Relaxed structures from a DFT study of these cases:
- pseudomorphic Mo on Nb(110)
- Mo (Im-3m)

They can include metastable forms and reference structures, such as a clean host or a free molecule. Learned potentials proposed many of the starting structures, and made any amorphous part.

Whole layers (MoNb8), relaxed in r2SCAN+rVV10 with the first 2 atoms held:
9
Lattice="2.8524 0 0 1.9016 2.6893 0 0 0 38.3" pbc="T T F"
Nb 0 0 2
Nb 0.951 1.345 4.329
Nb 0.002 0.002 6.653
Nb 0.957 1.35 8.975
Nb 0.011 0.01 11.309
Nb 0.965 1.358 13.642
Nb 0.016 0.015 15.937
Nb 0.968 1.361 18.314
Mo 0.017 0.016 20.362

Whole layers (MoNb8), relaxed in PBEsol with the first 2 atoms held:
9
Lattice="2.8331 0 0 1.8887 2.6711 0 0 0 38.0407" pbc="T T F"
Nb 0 0 1.986
Nb 0.944 1.336 4.3
Nb 0.002 0.001 6.613
Nb 0.95 1.339 8.918
Nb 0.009 0.006 11.234
Nb 0.955 1.343 13.549
Nb 0.012 0.009 15.833
Nb 0.958 1.347 18.191
Mo 0.014 0.012 20.237

Whole layers (MoNb8), relaxed in rev-vdW-DF2 with the first 2 atoms held:
9
Lattice="2.8514 0 0 1.9009 2.6883 0 0 0 38.2862" pbc="T T F"
Nb 0 0 1.999
Nb 0.951 1.344 4.327
Nb 2.851 0.001 6.658
Nb 3.801 1.345 8.978
Nb 2.85 0.001 11.31
Nb 3.8 1.345 13.641
Nb 2.85 0.002 15.939
Nb 3.8 1.348 18.314
Mo 2.851 0.006 20.374

Whole layers (MoNb8), relaxed in RPBE with the first 2 atoms held:
9
Lattice="2.8831 0 0 1.9221 2.7182 0 0 0 38.7117" pbc="T T F"
Nb 0 0 2.022
Nb 0.961 1.359 4.376
Nb 1.922 2.717 6.726
Nb 0.962 1.356 9.071
Nb 1.923 2.712 11.429
Nb 0.963 1.351 13.788
Nb 1.925 2.709 16.106
Nb 0.966 1.352 18.512
Mo 1.93 2.715 20.572

Whole layers (Mo2Nb8), relaxed in r2SCAN+rVV10 with the first 2 atoms held:
10
Lattice="2.8524 0 0 1.9016 2.6893 0 0 0 38.3" pbc="T T F"
Nb 0 0 2
Nb 0.951 1.345 4.329
Nb 0.001 0.001 6.65
Nb 0.954 1.347 8.982
Nb 0.005 0.004 11.303
Nb 0.957 1.349 13.645
Nb 0.006 0.005 15.965
Nb 0.957 1.349 18.292
Mo 0.006 0.005 20.535
Mo 0.957 1.349 22.515

Whole layers (Mo2Nb8), relaxed in PBEsol with the first 2 atoms held:
10
Lattice="2.8331 0 0 1.8887 2.6711 0 0 0 38.0407" pbc="T T F"
Nb 0 0 1.987
Nb 0.944 1.336 4.3
Nb 4.72 2.669 6.611
Nb 3.772 1.329 8.926
Nb 4.712 2.659 11.236
Nb 0.931 1.317 13.557
Nb 1.874 2.649 15.864
Nb 0.929 1.311 18.182
Mo 1.874 2.645 20.412
Mo 0.93 1.309 22.389

Whole layers (Mo2Nb8), relaxed in rev-vdW-DF2 with the first 2 atoms held:
10
Lattice="2.8514 0 0 1.9009 2.6883 0 0 0 38.2862" pbc="T T F"
Nb 0 0 1.999
Nb 0.951 1.344 4.327
Nb 1.901 2.688 6.653
Nb 3.8 1.343 8.981
Nb 4.75 2.686 11.304
Nb 3.798 1.341 13.638
Nb 4.748 2.684 15.96
Nb 3.796 1.34 18.29
Mo 4.746 2.684 20.535
Mo 3.795 1.34 22.523

Whole layers (Mo2Nb8), relaxed in RPBE with the first 2 atoms held:
10
Lattice="2.8831 0 0 1.9221 2.7182 0 0 0 38.7117" pbc="T T F"
Nb 0 0 2.021
Nb 0.961 1.359 4.376
Nb 1.922 2.717 6.722
Nb 0.96 1.357 9.078
Nb 1.92 2.715 11.425
Nb 0.959 1.354 13.789
Nb 1.92 2.713 16.135
Nb 0.959 1.353 18.486
Mo 1.92 2.712 20.755
Mo 0.959 1.353 22.745

Whole layers (Mo3Nb8), relaxed in r2SCAN+rVV10 with the first 2 atoms held:
11
Lattice="2.8524 0 0 1.9016 2.6893 0 0 0 38.3" pbc="T T F"
Nb 0 0 2
Nb 0.951 1.345 4.329
Nb 0.001 0.002 6.651
Nb 3.806 1.349 8.98
Nb 2.857 0.008 11.303
Nb 3.81 1.354 13.636
Nb 0.007 0.01 15.951
Nb 0.958 1.355 18.299
Mo 0.008 0.01 20.503
Mo 0.958 1.355 22.639
Mo 0.008 0.01 24.642

Whole layers (Mo3Nb8), relaxed in PBEsol with the first 2 atoms held:
11
Lattice="2.8331 0 0 1.8887 2.6711 0 0 0 38.0407" pbc="T T F"
Nb 0 0 1.987
Nb 0.944 1.336 4.3
Nb 0.003 0.003 6.611
Nb 0.951 1.341 8.922
Nb 0.01 0.009 11.229
Nb 0.957 1.347 13.543
Nb 0.014 0.013 15.843
Nb 0.961 1.351 18.176
Mo 0.018 0.017 20.373
Mo 0.963 1.353 22.503
Mo 0.019 0.018 24.499

Whole layers (Mo3Nb8), relaxed in rev-vdW-DF2 with the first 2 atoms held:
11
Lattice="2.8514 0 0 1.9009 2.6883 0 0 0 38.2862" pbc="T T F"
Nb 0 0 1.999
Nb 0.951 1.344 4.327
Nb 0.004 0.002 6.653
Nb 0.959 1.348 8.978
Nb 0.013 0.007 11.3
Nb 0.967 1.353 13.628
Nb 0.019 0.01 15.944
Nb 0.973 1.356 18.291
Mo 0.025 0.013 20.499
Mo 0.976 1.357 22.642
Mo 0.025 0.013 24.65

Whole layers (Mo3Nb8), relaxed in RPBE with the first 2 atoms held:
11
Lattice="2.8831 0 0 1.9221 2.7182 0 0 0 38.7117" pbc="T T F"
Nb 0 0 2.021
Nb 0.961 1.359 4.376
Nb 1.922 2.716 6.723
Nb 0.959 1.354 9.075
Nb 1.918 2.709 11.424
Nb 0.956 1.348 13.78
Nb 1.916 2.705 16.12
Nb 0.955 1.345 18.494
Mo 1.915 2.703 20.716
Mo 0.954 1.344 22.878
Mo 1.915 2.703 24.889

Whole layers (MoNb8), relaxed in r2SCAN+rVV10 with the first 2 atoms held:
9
Lattice="2.8524 0 0 1.9016 2.6893 0 0 0 38.3" pbc="T T F"
Nb 0 0 2
Nb 0.951 1.345 4.329
Nb 2.852 0.001 6.653
Nb 3.803 1.346 8.974
Nb 2.853 0.002 11.311
Nb 3.804 1.347 13.632
Nb 2.853 0.003 15.953
Mo 3.803 1.348 18.161
Nb 2.852 0.003 20.264

Whole layers (MoNb8), relaxed in PBEsol with the first 2 atoms held:
9
Lattice="2.8331 0 0 1.8887 2.6711 0 0 0 38.0407" pbc="T T F"
Nb 0 0 1.986
Nb 0.944 1.336 4.3
Nb 2.831 0.001 6.614
Nb 3.773 1.338 8.919
Nb 2.827 0.004 11.238
Nb 3.769 1.341 13.542
Nb 2.823 0.005 15.852
Mo 3.768 1.342 18.054
Nb 2.825 0.009 20.15

Whole layers (MoNb8), relaxed in rev-vdW-DF2 with the first 2 atoms held:
9
Lattice="2.8514 0 0 1.9009 2.6883 0 0 0 38.2862" pbc="T T F"
Nb 0 0 1.999
Nb 0.951 1.344 4.327
Nb 0 0 6.657
Nb 0.952 1.343 8.975
Nb 1.903 2.687 11.308
Nb 0.953 1.343 13.628
Nb 1.904 2.686 15.951
Mo 0.954 1.341 18.166
Nb 1.906 2.688 20.275

Whole layers (MoNb8), relaxed in RPBE with the first 2 atoms held:
9
Lattice="2.8831 0 0 1.9221 2.7182 0 0 0 38.7117" pbc="T T F"
Nb 0 0 2.022
Nb 0.961 1.359 4.376
Nb 2.882 0.001 6.725
Nb 3.842 1.361 9.07
Nb 2.879 0.004 11.431
Nb 3.839 1.364 13.777
Nb 2.878 0.005 16.122
Mo 3.839 1.365 18.356
Nb 2.878 0.006 20.47
